Relaxed point defects in GeLi3GaSe5 (Cc)

Each is one defect in a periodic cell, named by the atoms that it adds and removes. Nearby atoms may have rearranged, and its site needn't be the most stable one. Unless it was free, the lattice is the bulk crystal's, which may come from another functional.

Se in place of one Ge atom (Ga6Ge5Li18Se31, charge +1, atomic moments summing to 0.6 μB), loosely relaxed in r2SCAN+rVV10:
60
Lattice="-3.842 0 9.7284 6.9937 -10.1787 0.1177 6.9937 10.1787 0.1177" pbc="T T T"
Ge 6.924 5.524 0.145
Ge 7.027 -1.224 0.178
Se 4.719 -1.22 0.774
Se 4.641 5.544 0.843
Li 3.754 -5.611 1.035
Se 11.521 2.118 1.051
Li 10.739 -2.244 1.158
Li 3.849 1.12 1.198
Se 8.311 4.621 1.747
Se 8.317 -2.288 1.753
Li 7.253 8.617 1.918
Li 7.546 -4.614 2.04
Li 7.646 2.257 2.11
Se 1.662 0.342 2.227
Se 5.116 -4.41 2.882
Ga 4.578 -2.041 3.023
Se 5.254 2.33 2.964
Se 12.037 -1.09 3.06
Ga 4.387 4.608 3.091
Ga 11.368 1.251 3.321
Se 2.23 -1.629 3.509
Se 2.12 4.624 3.569
Li 8.267 5.966 3.847
Li 8.426 -0.914 3.875
Se 9.131 1.431 3.861
Li 1.461 2.265 3.892
Se 5.883 -7.71 4.664
Se 5.924 -0.941 4.689
Se 5.824 5.809 4.672
Ge 5.039 -5.483 5.026
Ge 5.081 1.283 5.102
Ge 4.968 8.009 5.06
Se 2.731 -5.367 5.652
Se 9.661 -2.226 5.794
Se 2.799 1.236 5.827
Li 1.846 5.516 5.834
Li 1.804 -1.083 5.964
Li 8.861 2.374 6.089
Se -0.654 -1.136 6.478
Se 6.41 -4.49 6.579
Se 6.417 2.298 6.668
Li -1.274 1.253 6.791
Li 5.679 -2.159 6.908
Li 5.655 4.63 6.948
Se 3.278 -2.224 7.739
Se 10.277 1.01 7.788
Se 3.227 4.436 7.768
Ga 2.538 -4.543 7.959
Ga 9.434 -1.287 8.033
Ga 2.487 2.129 8.072
Se 0.305 -4.805 8.508
Li -0.516 -2.49 8.623
Se 7.212 -1.384 8.64
Se 0.229 1.936 8.599
Li 6.581 -5.869 8.704
Li 6.438 0.937 8.782
Se 3.943 7.708 9.42
Se 4.066 -5.668 9.472
Se 3.98 1.01 9.623
Se 3.025 -7.941 9.82

Li in place of one Se atom (Ga6Ge6Li19Se29, charge +1), relaxed in r2SCAN+rVV10:
60
Lattice="-3.842 0 9.7284 6.9937 -10.1787 0.1177 6.9937 10.1787 0.1177" pbc="T T T"
Ge 6.933 -1.324 0.142
Ge 6.873 5.503 0.12
Ge 6.639 -8.182 0.7
Se 4.643 -1.326 0.876
Se 4.61 5.485 0.863
Li 3.8 1.136 1.047
Li 10.728 -2.294 1.177
Li 2.924 -3.76 1.397
Li 10.676 3.699 1.369
Se 8.229 4.517 1.73
Se 8.276 -2.255 1.766
Se 1.43 1.078 1.773
Li 0.72 -1.249 1.943
Li 7.574 2.123 1.91
Li 7.604 -4.619 2.14
Se 5.275 9.025 2.798
Se 5.142 -4.655 2.935
Se 5.204 2.296 2.868
Ga 11.878 1.262 3.003
Ga 4.415 4.616 3.147
Ga 4.582 -2.227 3.164
Se 9.595 1.718 3.31
Se 2.274 -2.295 3.559
Li 8.593 -0.653 3.694
Se 2.187 4.8 3.728
Li 1.466 2.46 3.855
Li 8.317 5.611 4.099
Se 6.003 -0.999 4.675
Se 5.974 -7.838 4.773
Se 5.824 5.81 4.756
Ge 5.073 1.212 4.981
Ge 5.052 8.074 5.011
Ge 5.018 -5.646 5.131
Se 2.788 1.129 5.663
Se 9.735 -1.95 5.751
Li 1.877 -1.29 5.8
Se 2.722 -5.707 5.872
Li 9.056 2.006 5.859
Li 1.828 5.769 5.941
Se -0.564 -1.088 6.426
Se 6.542 2.227 6.446
Se 6.355 -4.601 6.678
Li 5.567 -2.281 6.903
Li -1.551 1.146 6.959
Li 5.69 4.525 7.044
Se 3.222 4.426 7.727
Se 3.144 -2.497 7.8
Ga 2.436 2.098 7.887
Ga 9.434 -1.213 8.099
Ga 2.431 -4.84 8.19
Se 10.031 1.104 8.212
Li 6.299 0.704 8.394
Li -0.472 -2.563 8.462
Se 0.218 1.91 8.485
Se 7.192 -1.546 8.615
Se 0.163 -4.997 8.846
Li 6.312 -5.974 8.852
Se 3.921 0.896 9.419
Se 3.944 7.692 9.469
Se 3.821 -6.003 9.768

Li in place of one Se atom (Ga6Ge6Li19Se29, charge +3), relaxed in r2SCAN+rVV10:
60
Lattice="-3.842 0 9.7284 6.9937 -10.1787 0.1177 6.9937 10.1787 0.1177" pbc="T T T"
Ge 7.065 -1.239 0.149
Ge 6.863 -7.907 0.158
Ge 7.032 5.517 0.275
Se 4.732 -1.199 0.714
Se 4.739 5.498 0.908
Li 3.82 -5.477 1.009
Se 11.59 2.254 0.992
Li 10.816 -2.261 1.299
Se 1.298 1.1 1.438
Se 8.331 -2.299 1.741
Li 3.766 0.867 1.779
Li 0.532 -1.255 1.89
Se 8.431 4.641 1.856
Li 7.644 -4.635 2.031
Li 7.822 2.27 2.355
Se 5.224 -4.397 2.829
Ga 4.515 -2.089 3.017
Se 5.347 2.382 2.999
Se 5.211 9.163 2.973
Ga 11.486 1.341 3.217
Ga 4.485 4.688 3.189
Se 2.314 -1.544 3.554
Se 2.225 4.723 3.62
Li 1.514 -3.942 3.717
Li 8.522 -0.939 3.849
Li 1.468 2.392 3.756
Se 9.331 1.359 4.107
Se 5.979 -7.643 4.63
Se 6.013 -0.982 4.595
Se 5.987 5.935 4.675
Ge 5.081 -5.442 4.969
Ge 5.065 1.145 4.998
Ge 5.03 8.084 5.109
Se 2.777 -5.323 5.593
Se 9.724 -2.2 5.836
Se 2.829 1.217 5.846
Li 1.86 5.569 5.847
Li 4.581 -9.226 5.945
Li 1.794 -1.147 5.949
Li 8.748 2.602 6.162
Se 6.437 -4.457 6.535
Se -0.699 -0.899 6.574
Li 5.665 -2.145 6.825
Se 6.181 2.217 6.786
Li 5.601 4.76 6.857
Se 3.292 -2.231 7.722
Ga 3.851 2.208 7.786
Se 3.185 4.503 7.832
Ga 2.536 -4.55 7.895
Se 9.951 1.071 7.933
Ga 9.353 -1.384 8.104
Se 0.3 -4.887 8.405
Li -0.443 -2.576 8.557
Se 7.151 -1.629 8.684
Li 6.434 -5.519 8.78
Li -1.887 0.082 8.809
Li 6.618 0.734 8.946
Se 3.965 -5.768 9.456
Se 3.969 7.757 9.506
Se 4.112 1.002 9.811

Li in place of one Se atom (Ga6Ge6Li19Se29, charge -1), relaxed in r2SCAN+rVV10:
60
Lattice="-3.842 0 9.7284 6.9937 -10.1787 0.1177 6.9937 10.1787 0.1177" pbc="T T T"
Ge 6.921 -8.013 0.237
Ge 6.977 -1.288 0.165
Ge 6.854 5.54 0.197
Se 4.717 -1.205 0.946
Se 4.624 5.58 0.875
Se 11.589 2.144 0.972
Li 3.718 -5.622 1.076
Li 10.812 -2.217 1.233
Li 3.861 1.228 1.406
Li 8.138 2.135 1.611
Se 8.334 -2.312 1.715
Se 1.276 1.192 1.712
Se 8.257 4.575 1.837
Li 0.556 -1.168 1.968
Li 7.571 -4.644 2.092
Se 5.136 -4.551 2.918
Se 5.163 9.137 3.008
Ga 4.603 4.173 3.1
Ga 4.516 -2.195 3.208
Ga 11.328 1.226 3.233
Se 2.278 4.798 3.523
Se 2.236 -1.868 3.617
Se 9.029 1.327 3.739
Li 1.317 -4.089 3.85
Li 8.27 -1.076 3.948
Li 1.249 2.587 3.878
Li 7.195 3.389 4.064
Ge 4.834 1.225 4.478
Se 5.731 -7.805 4.745
Se 5.832 5.88 4.674
Se 5.878 -1.13 4.812
Ge 4.972 -5.568 5.066
Ge 5.1 8.07 5.185
Se 2.64 -5.56 5.693
Se 2.587 1.332 5.689
Li 1.922 5.547 5.819
Se 9.754 -2.147 5.902
Li 1.853 -1.056 5.911
Li 8.829 2.108 6.089
Se 6.295 2.264 6.178
Se 6.399 -4.649 6.621
Se -0.576 -1.012 6.623
Li 5.664 4.574 6.837
Li 5.675 -2.306 7.012
Li -1.305 1.314 6.993
Se 3.243 -9.111 7.848
Se 3.207 -2.367 7.754
Se 3.281 4.443 7.82
Ga 2.381 2.151 7.918
Ga 2.373 -4.646 7.976
Ga 9.448 -1.272 8.142
Li 6.495 1.025 8.432
Se 0.131 -4.778 8.531
Li -0.548 -2.4 8.734
Se 7.2 -1.32 8.684
Se 0.234 2.015 8.803
Li 6.438 -5.829 8.875
Se 3.997 0.877 9.279
Se 3.865 -5.794 9.527
Se 3.916 7.753 9.595

Li in place of one Se atom (Ga6Ge6Li19Se29, charge -3), loosely relaxed in r2SCAN+rVV10:
60
Lattice="-3.842 0 9.7284 6.9937 -10.1787 0.1177 6.9937 10.1787 0.1177" pbc="T T T"
Ge 6.931 -1.209 0.173
Ge 6.911 5.594 0.267
Ge 7.007 -7.815 0.643
Se 4.657 -1.117 0.948
Se 4.684 5.677 0.953
Li 3.689 -5.794 1.095
Se 11.035 1.918 1.051
Li 10.879 -2.08 1.276
Li 4.343 1.577 1.424
Se 8.351 -2.149 1.72
Se 1.89 1.183 1.774
Li 8.602 2.095 1.844
Se 8.244 4.566 1.848
Li 7.612 -4.497 2.004
Li 0.746 -0.985 2.15
Se 5.151 -4.524 2.829
Se 5.288 9.177 3.116
Ga 4.418 -2.206 3.223
Ga 4.566 4.223 3.194
Ga 11.145 1.179 3.281
Se 2.235 4.97 3.536
Se 2.153 -2.167 3.776
Li 1.442 2.639 3.796
Li 8.252 -1.121 4.058
Se 8.986 1.234 4.13
Li 8.254 5.745 4.084
Se 5.835 -7.753 4.532
Ge 5.057 1.399 4.578
Se 5.831 -1.129 4.767
Se 5.826 5.835 4.83
Ge 5.079 -5.54 4.996
Ge 5.158 8.059 5.264
Se 2.688 1.395 5.656
Se 2.809 -5.579 5.78
Li 1.869 -0.967 5.906
Li 2.018 5.605 5.857
Se 9.832 -2.125 5.991
Li 8.833 2.204 6.362
Se 6.513 -4.538 6.496
Se 6.309 2.188 6.499
Se -0.53 -0.97 6.763
Li -1.264 1.449 6.751
Li 5.686 -2.248 6.968
Li 5.806 4.527 6.996
Se 3.226 -2.231 7.751
Se 3.335 4.531 7.85
Ga 2.435 2.229 7.861
Ga 2.629 -4.604 8.043
Se 3.42 -9.045 8.055
Ga 9.546 -1.128 8.189
Se 0.373 -4.824 8.619
Se 7.284 -1.414 8.648
Li 6.291 0.859 8.646
Se 0.24 2.221 8.679
Li 6.583 -5.553 8.805
Li -0.478 -2.546 8.767
Li -1.368 0.273 9.222
Se 4.203 -5.574 9.507
Se 3.818 1.016 9.471
Se 3.978 7.836 9.682

Li in place of one Se atom (Ga6Ge6Li19Se29, charge -2, atomic moments summing to 0.6 μB), loosely relaxed in r2SCAN+rVV10:
60
Lattice="-3.842 0 9.7284 6.9937 -10.1787 0.1177 6.9937 10.1787 0.1177" pbc="T T T"
Ge 6.936 -1.232 0.177
Ge 6.95 5.556 0.308
Ge 7.02 -7.833 0.628
Se 4.646 -1.112 0.886
Se 11.057 1.902 1.042
Se 4.697 5.587 0.999
Li 3.71 -5.798 1.132
Li 10.864 -2.123 1.291
Li 4.328 1.532 1.326
Se 1.906 1.151 1.745
Se 8.348 -2.138 1.757
Li 8.629 2.049 1.822
Se 8.231 4.508 1.907
Li 7.663 -4.512 2.008
Li 0.738 -1.001 2.135
Se 5.174 -4.462 2.835
Se 5.262 9.173 3.095
Ga 4.387 -2.146 3.167
Ga 11.143 1.206 3.285
Ga 4.535 4.42 3.278
Se 2.224 4.853 3.632
Se 2.14 -2.165 3.764
Li 1.407 2.513 3.799
Li 8.221 -1.04 4.054
Se 8.99 1.284 4.137
Li 8.317 5.739 4.095
Se 5.841 -7.723 4.518
Se 5.764 -0.91 4.657
Ge 5.034 1.591 4.652
Se 5.876 5.834 4.881
Ge 5.085 -5.5 4.988
Ge 5.111 8.07 5.22
Se 2.704 1.362 5.661
Se 2.826 -5.569 5.793
Li 1.881 -1.012 5.91
Li 1.991 5.604 5.937
Se 9.805 -2.142 5.962
Li 8.856 2.227 6.377
Se 6.484 -4.413 6.467
Se 6.322 2.195 6.575
Se -0.551 -1.016 6.708
Li -1.299 1.419 6.696
Li 5.662 -2.091 6.881
Li 5.812 4.531 7.079
Se 3.242 -2.244 7.758
Ga 2.446 2.211 7.868
Se 3.336 4.516 7.882
Se 3.405 -9.084 8.043
Ga 2.658 -4.613 8.062
Ga 9.542 -1.168 8.186
Se 7.289 -1.517 8.648
Se 0.224 2.211 8.59
Li 6.589 -5.548 8.739
Se 0.404 -4.829 8.652
Li -0.469 -2.567 8.745
Li 6.306 0.783 8.695
Li -1.389 0.258 9.171
Se 4.238 -5.593 9.513
Se 3.818 0.992 9.472
Se 3.976 7.797 9.684

Li in place of one Se atom (Ga6Ge6Li19Se29, charge -4, atomic moments summing to 0.7 μB), loosely relaxed in r2SCAN+rVV10:
60
Lattice="-3.842 0 9.7284 6.9937 -10.1787 0.1177 6.9937 10.1787 0.1177" pbc="T T T"
Ge 6.946 -1.246 0.19
Ge 6.914 5.599 0.243
Ge 6.994 -7.761 0.622
Se 4.688 5.674 0.925
Se 4.45 -1.157 1.018
Li 3.754 -5.753 1.057
Se 11.036 1.945 1.057
Li 10.946 -2.075 1.27
Li 4.317 1.458 1.485
Se 8.508 -2.084 1.79
Se 1.826 1.219 1.774
Li 8.601 2.152 1.831
Se 8.301 4.629 1.813
Li 7.688 -4.388 2.028
Li 0.784 -0.996 2.148
Se 5.163 -4.485 2.841
Se 5.32 9.195 3.121
Ga 4.283 -2.188 3.22
Ga 4.563 4.204 3.169
Ga 11.133 1.169 3.272
Se 2.217 4.837 3.546
Se 2.041 -2.209 3.861
Li 1.394 2.552 3.851
Li 8.21 -1.083 4.045
Se 8.975 1.258 4.118
Li 8.214 5.688 4.111
Se 5.817 -7.772 4.539
Ge 5.011 1.367 4.582
Se 5.776 -1.135 4.739
Se 5.784 5.819 4.801
Ge 5.081 -5.549 4.975
Ge 5.174 8.066 5.266
Se 2.671 1.367 5.704
Se 2.822 -5.631 5.763
Li 2.028 5.639 5.809
Se 9.831 -2.095 5.962
Li 1.874 -1.008 5.986
Li 8.844 2.184 6.359
Se 6.538 -4.598 6.492
Se 6.309 2.194 6.458
Se -0.538 -0.974 6.8
Li -1.232 1.458 6.78
Li 5.755 -2.287 6.936
Li 5.79 4.526 6.982
Se 3.344 -2.271 7.618
Se 3.31 4.571 7.814
Ga 2.474 2.232 7.916
Se 3.436 -9.027 8.039
Ga 2.671 -4.544 7.98
Ga 9.547 -1.103 8.162
Se 0.403 -4.819 8.555
Se 7.291 -1.37 8.633
Li 6.261 0.899 8.638
Se 0.261 2.189 8.723
Li 6.564 -5.605 8.813
Li -0.477 -2.553 8.824
Li -1.366 0.229 9.263
Se 4.197 -5.517 9.514
Se 3.868 1.09 9.483
Se 3.953 7.847 9.663

Li in place of one Ga atom (Ga5Ge6Li19Se30, charge -2), relaxed in r2SCAN+rVV10:
60
Lattice="-3.842 0 9.7284 6.9937 -10.1787 0.1177 6.9937 10.1787 0.1177" pbc="T T T"
Ge 6.998 5.58 0.126
Ge 6.961 -8.03 0.2
Ge 7.041 -1.202 0.273
Se 4.685 5.551 0.835
Se 4.699 -1.231 0.898
Li 3.772 -5.613 1.034
Li 3.755 1.21 0.95
Se 11.641 2.145 0.958
Li 10.747 -2.258 1.192
Se 1.308 1.16 1.67
Se 8.331 4.572 1.739
Se 8.31 -2.383 1.812
Li 0.609 -1.183 2.021
Li 7.649 2.188 2.008
Li 7.571 -4.699 2.08
Se 5.227 2.311 2.847
Se 5.164 -4.493 2.924
Se 5.17 9.083 2.914
Ga 4.403 -2.151 3.121
Ga 4.439 4.611 3.071
Ga 11.403 1.235 3.225
Se 2.16 -2.044 3.719
Se 2.198 4.801 3.661
Se 9.163 1.385 3.791
Li 1.438 2.458 3.843
Li 8.358 -0.95 3.897
Li 8.362 5.822 3.921
Se 5.869 -7.779 4.673
Se 5.86 -0.976 4.673
Se 5.87 5.778 4.689
Ge 4.957 1.261 4.999
Ge 5.038 -5.56 5.058
Ge 5.055 8.013 5.068
Se 2.74 -5.549 5.741
Se 2.75 1.327 5.675
Se 9.738 -2.128 5.846
Li 1.888 -1.009 5.957
Li 8.811 2.243 6.036
Li 1.901 5.618 5.963
Se -0.625 -1.053 6.479
Se 6.39 -4.542 6.617
Se 6.385 2.232 6.56
Li -1.45 1.257 6.82
Li 5.647 -2.188 6.907
Li 5.6 4.567 6.964
Se 3.266 -2.288 7.836
Se 3.236 4.541 7.799
Se 10.169 1.1 7.899
Ga 2.49 -4.589 7.994
Li 2.509 2.14 8.047
Ga 9.488 -1.247 8.118
Se 0.175 1.824 8.404
Se 0.23 -4.726 8.503
Se 7.234 -1.441 8.634
Li -0.435 4.133 8.607
Li -0.521 -2.357 8.665
Li 6.398 0.888 8.748
Se 3.953 -5.813 9.53
Se 4.016 0.922 9.607
Se 3.958 7.854 9.607

Li in place of one Ga atom (Ga5Ge6Li19Se30, charge -1, atomic moments summing to 0.6 μB), relaxed in r2SCAN+rVV10:
60
Lattice="-3.842 0 9.7284 6.9937 -10.1787 0.1177 6.9937 10.1787 0.1177" pbc="T T T"
Ge 6.967 -8.044 0.159
Ge 6.897 5.546 0.177
Ge 7.06 -1.27 0.277
Se 4.705 -1.179 0.851
Se 11.661 2.098 0.947
Li 3.753 -5.651 1.015
Li 3.94 1.352 1.043
Se 4.63 5.636 0.963
Li 10.745 -2.15 1.224
Se 1.411 1.15 1.551
Se 8.299 4.551 1.726
Se 8.312 -2.458 1.814
Li 0.646 -1.177 1.941
Li 7.678 2.169 2.04
Li 7.539 -4.75 2.12
Se 5.122 -4.475 2.882
Se 5.302 2.388 2.924
Se 5.234 9.108 2.947
Ga 4.389 -2.124 3.081
Ga 11.413 1.236 3.236
Ga 4.422 4.655 3.176
Se 2.146 -2.053 3.654
Se 2.17 4.763 3.714
Se 9.179 1.36 3.814
Li 1.452 2.409 3.76
Li 8.386 -0.979 3.864
Li 8.332 5.816 3.902
Se 5.888 -7.716 4.619
Se 5.89 -0.979 4.623
Se 5.863 5.811 4.786
Ge 4.985 -5.52 5.023
Ge 4.991 1.234 5.008
Ge 5.077 8.055 5.099
Se 2.756 1.228 5.577
Se 2.689 -5.571 5.709
Se 9.762 -2.129 5.833
Li 1.917 -1.107 5.901
Li 1.82 5.661 5.958
Li 8.792 2.214 6.062
Se -0.567 -1.056 6.524
Se 6.326 -4.5 6.586
Se 6.346 2.234 6.612
Li -1.301 1.347 6.779
Li 5.623 -2.144 6.878
Li 5.418 4.516 7.025
Se 3.256 -9.104 7.753
Se 3.25 -2.323 7.827
Se 2.94 4.427 7.858
Ga 2.424 -4.61 7.953
Li 2.747 1.887 7.952
Ga 9.508 -1.263 8.103
Se 0.34 2.2 8.449
Se 0.171 -4.777 8.482
Se 7.257 -1.483 8.61
Li -0.507 -2.416 8.68
Li 6.436 0.837 8.749
Li 6.362 -5.723 8.856
Se 3.868 -5.797 9.538
Se 3.958 7.769 9.56
Se 4.078 0.847 9.677

Li in place of one Ge atom (Ga6Ge5Li19Se30, charge -3), relaxed in r2SCAN+rVV10:
60
Lattice="-3.842 0 9.7284 6.9937 -10.1787 0.1177 6.9937 10.1787 0.1177" pbc="T T T"
Ge 6.939 -1.229 0.196
Ge 6.975 5.615 0.195
Li 6.971 -8.074 0.309
Se 4.665 5.527 0.84
Se 4.639 -1.154 0.888
Li 3.827 -5.727 0.963
Se 11.52 2.094 0.982
Li 10.813 -2.198 1.148
Li 3.818 1.286 1.1
Se 1.553 1.1 1.701
Se 8.352 4.568 1.718
Se 8.334 -2.206 1.753
Li 7.652 -4.605 1.942
Li 0.709 -1.061 2.071
Li 7.734 2.202 2.059
Se 5.2 -4.486 2.862
Se 5.319 2.351 2.941
Se 5.172 9.125 2.919
Ga 4.354 -2.195 3.1
Ga 11.231 1.285 3.13
Ga 4.411 4.616 3.099
Se 2.166 4.771 3.626
Li 1.343 2.412 3.659
Se 2.139 -2.197 3.759
Se 9.032 1.3 3.901
Li 8.34 -1.023 3.992
Li 8.363 5.688 3.972
Se 5.806 -7.799 4.616
Se 5.811 -0.996 4.681
Se 5.856 5.784 4.68
Ge 5.028 -5.584 5.001
Ge 5.019 8.03 5.016
Ge 5.061 1.26 5.056
Se 2.757 1.313 5.69
Se 2.761 -5.561 5.753
Se 9.739 -2.269 5.836
Li 1.829 -1.076 5.892
Li 1.887 5.534 5.914
Li 8.911 2.164 6.156
Se 6.417 -4.514 6.512
Se -0.619 -1.135 6.471
Se 6.394 2.212 6.677
Li -1.458 1.191 6.792
Li 5.598 -2.208 6.917
Li 5.727 4.587 6.954
Se 3.243 -9.102 7.782
Se 3.201 -2.215 7.755
Se 3.303 4.495 7.799
Ga 9.498 -1.105 8.016
Ga 2.497 2.173 7.972
Ga 2.597 -4.622 8.069
Se 0.282 -4.678 8.485
Se 0.25 2.023 8.466
Se 7.244 -1.503 8.552
Li 6.327 -5.808 8.721
Li -0.598 -2.385 8.698
Li 6.537 0.858 8.875
Se 3.993 -5.751 9.521
Se 3.941 0.99 9.542
Se 3.893 7.839 9.587

Li in place of one Ge atom (Ga6Ge5Li19Se30, charge -2, atomic moments summing to 0.6 μB), relaxed in r2SCAN+rVV10:
60
Lattice="-3.842 0 9.7284 6.9937 -10.1787 0.1177 6.9937 10.1787 0.1177" pbc="T T T"
Ge 6.994 -1.233 0.176
Ge 6.972 5.586 0.172
Li 6.945 -8.143 0.394
Se 4.688 -1.185 0.814
Se 4.669 5.538 0.829
Li 3.792 -5.755 0.972
Se 11.523 2.075 1.029
Li 10.788 -2.206 1.132
Li 3.916 1.23 1.106
Se 8.335 -2.219 1.765
Li 0.426 -1.197 1.775
Se 8.34 4.629 1.763
Li 7.616 -4.597 1.948
Se 1.651 0.877 1.914
Li 7.77 2.232 2.101
Se 5.132 -4.449 2.852
Ga 4.399 -2.127 3.04
Se 12.09 -1.046 3.035
Se 5.328 2.344 2.962
Ga 4.421 4.609 3.079
Ga 11.188 1.303 3.183
Se 2.121 -1.841 3.545
Se 2.163 4.705 3.59
Li 1.33 2.378 3.817
Li 8.334 5.936 3.911
Li 8.343 -0.99 3.97
Se 9.013 1.339 3.984
Se 5.771 -7.76 4.641
Se 5.814 -0.995 4.674
Se 5.852 5.796 4.667
Ge 5.014 -5.529 5.003
Ge 5.004 8.026 5.012
Ge 5.072 1.263 5.085
Se 2.74 -5.422 5.724
Se 2.767 1.265 5.75
Se 9.715 -2.276 5.793
Li 1.858 -1.14 5.902
Li 1.901 5.505 5.883
Li 8.948 2.244 6.238
Se -0.604 -1.135 6.439
Se 6.434 -4.5 6.501
Se 6.404 2.207 6.703
Li -1.443 1.192 6.801
Li 5.617 -2.207 6.906
Li 5.741 4.58 6.943
Se 3.242 -2.279 7.771
Se 3.309 4.456 7.795
Se 3.284 -9.126 7.863
Ga 9.473 -1.117 7.958
Ga 2.492 2.158 8.012
Ga 2.609 -4.68 8.111
Se 0.297 -4.727 8.501
Se 7.238 -1.488 8.55
Se 0.232 2.036 8.495
Li -0.547 -2.428 8.634
Li 6.348 -5.782 8.713
Li 6.529 0.862 8.898
Se 3.918 7.778 9.442
Se 4.021 -5.823 9.559
Se 3.957 0.998 9.572

Ga in place of one Se atom (Ga7Ge6Li18Se29, charge +1), loosely relaxed in r2SCAN+rVV10:
60
Lattice="-3.842 0 9.7284 6.9937 -10.1787 0.1177 6.9937 10.1787 0.1177" pbc="T T T"
Ge 6.941 -1.281 0.239
Ge 6.942 5.558 0.223
Se 4.632 5.592 0.81
Se 4.649 -1.366 0.881
Ga 12.01 1.305 0.868
Li 3.648 0.982 0.95
Li 3.619 -5.283 1.24
Li 10.802 -2.204 1.33
Se 1.186 1.094 1.468
Se 8.327 -2.308 1.755
Se 8.233 4.542 1.844
Li 7.556 -4.653 2.017
Li 0.518 -1.241 2.003
Li 7.485 2.203 2.107
Se 5.024 2.254 2.765
Se 5.215 -4.444 2.994
Ga 4.345 4.603 3.056
Se 5.13 9.082 3.132
Ga 4.399 -2.152 3.195
Ga 11.239 1.229 3.209
Li 1.378 2.463 3.622
Se 2.12 4.825 3.634
Se 2.147 -1.971 3.681
Se 9.024 1.367 3.809
Li 8.365 -1.004 3.959
Li 8.318 5.895 4.006
Se 5.85 -7.723 4.529
Se 5.802 5.701 4.68
Se 5.838 -0.956 4.761
Ge 4.981 1.282 4.94
Ge 5.062 -5.536 5.106
Ge 4.994 7.893 5.174
Se 2.765 -5.535 5.743
Se 2.716 1.297 5.714
Li 1.86 -1.138 5.942
Se 9.664 -2.245 5.975
Li 1.918 5.467 5.965
Li 8.919 2.2 6.076
Se 6.398 2.375 6.391
Li -0.927 1.026 6.537
Se 6.471 -4.506 6.636
Se -0.563 -1.434 6.639
Li 5.685 4.655 6.985
Li 5.689 -2.19 7.089
Se 3.668 -9.073 7.48
Se 3.234 -2.301 7.81
Se 3.311 4.445 7.851
Ga 2.559 -4.657 8.011
Ga 2.483 2.145 8.008
Ga 9.783 -1.073 8.094
Li 5.949 0.95 8.259
Se 0.235 1.952 8.467
Se 0.36 -5.15 8.634
Li 6.551 -5.887 8.734
Li -0.491 -2.776 8.765
Se 7.607 -0.677 9.132
Se 4.1 -5.764 9.496
Ge 3.209 -7.971 9.565
Se 3.895 0.969 9.616
Se 4.008 7.757 9.616

Ga in place of one Se atom (Ga7Ge6Li18Se29, charge +3), loosely relaxed in r2SCAN+rVV10:
60
Lattice="-3.842 0 9.7284 6.9937 -10.1787 0.1177 6.9937 10.1787 0.1177" pbc="T T T"
Ge 6.967 -8.013 0.223
Ge 7.049 -1.32 0.228
Ge 7.014 5.498 0.322
Se 4.734 -1.136 0.816
Li 3.776 -5.549 1.044
Se 11.641 2.214 0.989
Se 4.735 5.507 1.024
Li 3.868 1.277 1.097
Li 10.82 -2.248 1.324
Se 1.406 1.115 1.549
Se 8.349 -2.393 1.794
Li 0.651 -1.219 1.885
Se 8.382 4.51 1.867
Li 7.577 -4.714 2.138
Li 7.711 2.171 2.314
Se 5.15 -4.443 2.885
Se 5.273 9.115 2.94
Se 5.248 2.357 2.987
Ga 4.411 -2.11 3.065
Ga 11.421 1.224 3.144
Ga 4.451 4.675 3.27
Se 2.205 -1.78 3.677
Se 2.199 4.719 3.739
Li 1.473 -4.144 3.767
Li 1.484 2.378 3.753
Li 8.439 -1.016 3.901
Se 9.275 1.312 4.057
Se 5.933 -1.015 4.641
Se 5.884 -7.723 4.653
Se 5.991 5.859 4.771
Ge 4.984 -5.479 5.025
Ge 4.964 1.111 4.971
Ge 5.105 8.046 5.074
Se 2.708 -5.445 5.704
Se 9.807 -2.138 5.871
Li 11.164 0.663 5.896
Se 2.734 1.144 5.912
Li 1.897 5.654 5.924
Li 1.82 -1.283 6.043
Li 8.667 2.463 6.201
Se 6.433 -4.573 6.543
Se -0.687 -0.872 6.557
Se 6.072 2.24 6.746
Li 5.662 -2.224 6.837
Ga -0.164 1.803 7.014
Li 5.455 4.799 6.984
Se 3.319 -2.337 7.811
Ga 3.816 2.136 7.843
Se 3.043 4.407 7.91
Ga 2.451 -4.621 7.997
Se 9.913 1.045 7.983
Ga 9.46 -1.392 8.195
Se 0.197 -4.772 8.484
Li -0.467 -2.403 8.677
Se 7.216 -1.732 8.669
Li 6.765 0.689 8.841
Li 6.189 -4.741 8.989
Se 3.904 -5.803 9.541
Se 4.022 7.695 9.566
Se 4.191 0.887 9.822
